Relaxed point defects in Be4Te3Se (P-4m2)

Each is one defect in a periodic cell, named by the atoms that it adds and removes. Nearby atoms may have rearranged, and its site needn't be the most stable one. Unless it was free, the lattice is the bulk crystal's, which may come from another functional.

P in place of one Se atom (Be64PSe15Te48, charge -1), relaxed in r2SCAN:
128
Lattice="7.84 7.84 -11.0489 7.84 -7.84 -11.0489 -7.84 7.84 -11.0489" pbc="T T T"
Te 5.884 5.888 -30.276
Te 5.884 9.792 -30.277
Be 6.02 7.84 -28.769
Se 3.923 3.924 -27.623
Se 7.839 3.933 -27.621
Se 3.931 7.839 -27.627
Be 7.84 6.022 -26.473
Be 3.93 5.897 -26.402
Be 3.931 9.782 -26.403
Te 5.886 5.883 -24.973
Be 1.958 3.925 -23.53
Be 5.878 3.936 -23.541
Be 9.803 3.938 -23.543
Be 1.959 7.84 -23.532
Be 5.874 7.839 -23.548
Be 1.958 11.754 -23.531
Te 3.918 3.922 -22.099
Te 7.84 3.922 -22.1
Te 3.919 7.84 -22.101
Te 3.918 11.758 -22.099
Be 3.905 1.962 -20.652
Be 7.84 1.963 -20.657
Be 11.777 1.962 -20.652
Be 0.001 5.88 -20.661
Be 3.915 5.883 -20.662
Be 7.841 5.883 -20.663
Be 0.001 9.8 -20.66
Be 3.914 9.797 -20.662
Be 0.001 1.965 -20.647
Be 0 13.714 -20.647
Te 1.957 -1.953 -19.229
Te 5.877 -1.957 -19.229
Te 9.803 -1.958 -19.231
Te 1.958 1.954 -19.228
Te 5.878 1.958 -19.229
Te 9.802 1.958 -19.23
Te -1.957 5.877 -19.232
Te 1.959 5.877 -19.232
Te 5.879 5.883 -19.232
Te -1.959 9.801 -19.232
Te 1.959 9.802 -19.232
Te 5.878 9.798 -19.232
Be 5.86 0 -17.771
Be 9.819 -0.001 -17.772
Be -1.944 3.907 -17.791
Be 1.943 3.908 -17.79
Be 5.875 3.918 -17.789
Be 9.806 3.917 -17.789
Be -1.956 7.839 -17.796
Be 1.956 7.839 -17.796
Be 5.877 7.84 -17.789
Be -1.944 11.771 -17.792
Be 1.943 11.772 -17.791
Be 1.82 0 -17.723
Se 3.917 -3.916 -16.575
Se 7.84 -3.917 -16.574
P 0.001 0 -16.577
Se 3.908 0.001 -16.576
Se 7.84 0 -16.575
Se -3.917 3.916 -16.573
Se 0 3.907 -16.572
Se 3.918 3.916 -16.575
Se 7.84 3.918 -16.574
Se 0 7.84 -16.575
Se 3.918 7.84 -16.574
Be 3.911 -1.943 -15.354
Be -0.001 1.818 -15.425
Be 3.911 1.943 -15.353
Be -3.918 5.875 -15.357
Be 0.001 5.86 -15.375
Be 3.918 5.874 -15.357
Be 7.84 5.877 -15.356
Be -3.918 9.806 -15.357
Be 0 9.82 -15.375
Be 3.919 9.806 -15.357
Be 7.841 -1.956 -15.35
Be 7.842 1.956 -15.35
Te 1.955 -1.954 -13.925
Te 5.88 -1.959 -13.92
Te 9.801 -1.959 -13.918
Te -1.954 1.957 -13.923
Te 1.953 1.954 -13.926
Te 5.881 1.959 -13.92
Te 9.802 1.959 -13.919
Te -1.958 5.876 -13.924
Te 1.958 5.876 -13.923
Te 5.882 5.878 -13.92
Te 9.798 5.878 -13.92
Te -1.958 9.803 -13.923
Te 1.958 9.804 -13.924
Be 5.882 -3.915 -12.482
Be 1.965 0 -12.496
Be 5.881 0 -12.484
Be -1.963 3.904 -12.492
Be 1.963 3.901 -12.494
Be 5.881 3.914 -12.482
Be -5.882 7.84 -12.481
Be -1.962 7.839 -12.49
Be 1.961 7.84 -12.49
Be 5.882 7.839 -12.481
Te 3.921 -3.919 -11.051
Te 7.839 -3.92 -11.051
Te -0.002 0.001 -11.053
Te 3.921 -0.001 -11.052
Te 7.839 0 -11.05
Te 0.001 3.918 -11.052
Te 3.92 3.92 -11.051
Te 7.839 3.92 -11.052
Te -3.92 7.84 -11.052
Te -0.001 7.84 -11.052
Te 3.918 7.84 -11.053
Be 3.927 -1.958 -9.613
Be 0.001 1.957 -9.614
Be 3.927 1.957 -9.614
Be -3.935 5.878 -9.603
Be 0 5.877 -9.608
Be 3.937 5.878 -9.602
Te 1.963 -1.958 -8.183
Te 1.963 1.959 -8.183
Be 1.962 0 -6.741
Be -1.965 3.922 -6.74
Be 1.965 3.922 -6.739
Se 0 0 -5.525
Se 3.922 0.001 -5.526
Be 0.001 1.963 -4.307
Te -1.958 1.962 -2.871
Te 1.958 1.962 -2.871
Te -0.001 -0.001 -0.002
